Relaxed crystal structures

La2HgO4 (C2/m), relaxed in HSE06:
{"group": "C2/m", "cell": {"a": 14.086, "b": 3.912, "c": 10.349, "beta": 120.04}, "sites": [["La", "4i", 0.1197, 0, 0.4575], ["La", "4i", 0.3422, 0, 0.2017], ["Hg", "4i", 0.3821, 0, 0.8362], ["O", "4i", 0.0802, 0, 0.655], ["O", "4i", 0.275, 0, 0.392], ["O", "4i", 0.2957, 0, 0.9381], ["O", "4i", 0.4615, 0, 0.7247]]}
